Relaxed structures: In0.5Al0.1875Ga0.3125As/Al0.0625Ga0.9375As0.125Sb0.875 on InP(001)

Each layer is strained to the substrate's lattice, and an alloy is one quasirandom cell.

A superlattice of the two layers (Al6As28Ga28In14Sb20), relaxed in r2SCAN:
96
Lattice="8.3226 0 0 0 8.3226 0 0 0 36.1831" pbc="T T T"
In 4.151 0.078 0.638
Ga 4.174 4.107 0.63
In -0.001 8.311 0.74
In 8.292 4.177 0.779
As 2.216 4.142 2.113
As 2.105 0.022 2.247
As 6.086 4.232 2.195
As 6.207 8.24 2.278
In 6.198 2.103 3.737
In 2.147 6.202 3.721
Al 6.179 6.21 3.674
In 2.129 2.127 3.764
As 8.208 6.13 5.081
As 4.285 6.242 5.246
As 8.317 2.185 5.25
As 4.172 2.075 5.379
Ga 8.281 4.206 6.618
In 8.288 8.275 6.627
Ga 4.197 4.194 6.652
Ga 4.202 8.285 6.666
As 2.074 4.274 7.942
As 2.183 8.214 8.049
As 6.244 4.175 8.051
As 6.143 0.001 8.159
Al 2.117 6.21 9.447
In 2.114 2.116 9.453
Ga 6.207 2.124 9.456
Al 6.215 6.216 9.454
As 0.001 6.244 10.719
As 8.21 2.074 10.846
As 4.172 6.131 10.844
As 4.275 2.185 10.968
In 8.285 4.202 12.346
Ga 4.208 4.203 12.376
In 4.218 8.278 12.374
In 8.262 8.276 12.364
As 2.174 4.17 13.746
As 2.074 8.314 13.841
As 6.158 4.288 13.89
As 6.246 8.199 14.032
In 2.107 2.108 15.34
In 6.225 2.131 15.388
In 2.09 6.213 15.371
Al 6.231 6.192 15.448
As 0.027 2.12 16.917
As 4.23 6.207 16.89
As 8.252 6.189 16.893
As 4.144 2.097 16.957
Al 8.315 0.003 18.18
Ga 4.174 8.297 18.224
Ga 0.072 4.145 18.34
Ga 4.094 4.168 18.316
Sb 6.241 0.027 19.796
As 2.1 4.148 19.776
Sb 6.228 4.137 19.826
Sb 2.085 8.316 19.763
Ga 2.085 6.14 21.218
Ga 2.16 2.158 21.278
Ga 6.244 6.25 21.316
Ga 6.141 2.076 21.413
Sb 0.02 2.095 22.829
As 4.123 2.094 22.818
Sb 0.026 6.224 22.829
Sb 4.14 6.229 22.824
Ga 4.14 0.097 24.289
Ga 4.157 4.065 24.302
Ga 0.017 0 24.374
Ga 0.001 4.159 24.402
Sb 2.099 0.017 25.918
Sb 6.223 0.014 25.912
Sb 2.103 4.146 25.917
Sb 6.217 4.141 25.913
Ga 2.082 2.082 27.487
Ga 6.244 2.091 27.507
Ga 2.094 6.243 27.465
Ga 6.224 6.224 27.487
Sb 0.018 2.092 29.058
Sb 4.148 2.1 29.053
Sb 0.016 6.226 29.063
Sb 4.142 6.225 29.061
Al 0.004 0.016 30.642
Ga 4.16 0.006 30.579
Ga 0.102 4.141 30.677
Ga 4.071 4.159 30.659
As 2.105 4.13 32.144
Sb 6.231 4.149 32.135
Sb 2.126 0.031 32.189
Sb 6.199 0.039 32.185
Ga 2.108 6.128 33.576
Ga 2.188 2.196 33.717
Ga 6.228 6.233 33.671
Ga 6.116 2.122 33.774
Sb 0.03 6.223 35.135
Sb 8.318 2.105 35.171
Sb 4.142 6.156 35.203
As 4.151 2.196 35.252
